Relaxed crystal structures

ErPdGa5 (P4/mmm), relaxed in r2SCAN:
{"group": "P4/mmm", "cell": {"a": 4.331, "c": 6.742}, "sites": [["Er", "1a", 0, 0, 0], ["Pd", "1b", 0, 0, 0.5], ["Ga", "1c", 0.5, 0.5, 0], ["Ga", "4i", 0, 0.5, 0.2955]]}

Tm2IrGa3 (Cm), relaxed in r2SCAN:
{"group": "Cm", "cell": {"a": 10.23, "b": 4.233, "c": 6.959, "beta": 131.02}, "sites": [["Tm", "2a", 0, 0, 0], ["Tm", "2a", 0.097, 0, 0.6099], ["Ir", "2a", 0.3896, 0, 0.6168], ["Ga", "2a", 0.3828, 0, 0.2196], ["Ga", "2a", 0.7066, 0, 0.0064], ["Ga", "2a", 0.7153, 0, 0.4185]]}

Tm2IrGa3 (P63/mmc), relaxed in r2SCAN:
{"group": "P6_3/mmc", "cell": {"a": 8.719, "c": 6.914}, "sites": [["Tm", "2b", 0, 0, 0.25], ["Tm", "6h", 0.4749, 0.9498, 0.25], ["Ir", "4f", "1/3", "2/3", 0.9686], ["Ga", "12k", 0.1684, 0.3368, -0.0498]]}

TiVGaC (P-3m1), relaxed in r2SCAN:
{"group": "P-3m1", "cell": {"a": 2.993, "c": 13.063}, "sites": [["Ti", "2d", "1/3", "2/3", 0.0892], ["V", "2d", "1/3", "2/3", 0.4182], ["Ga", "2d", "1/3", "2/3", 0.7424], ["C", "1a", 0, 0, 0], ["C", "1b", 0, 0, 0.5]]}
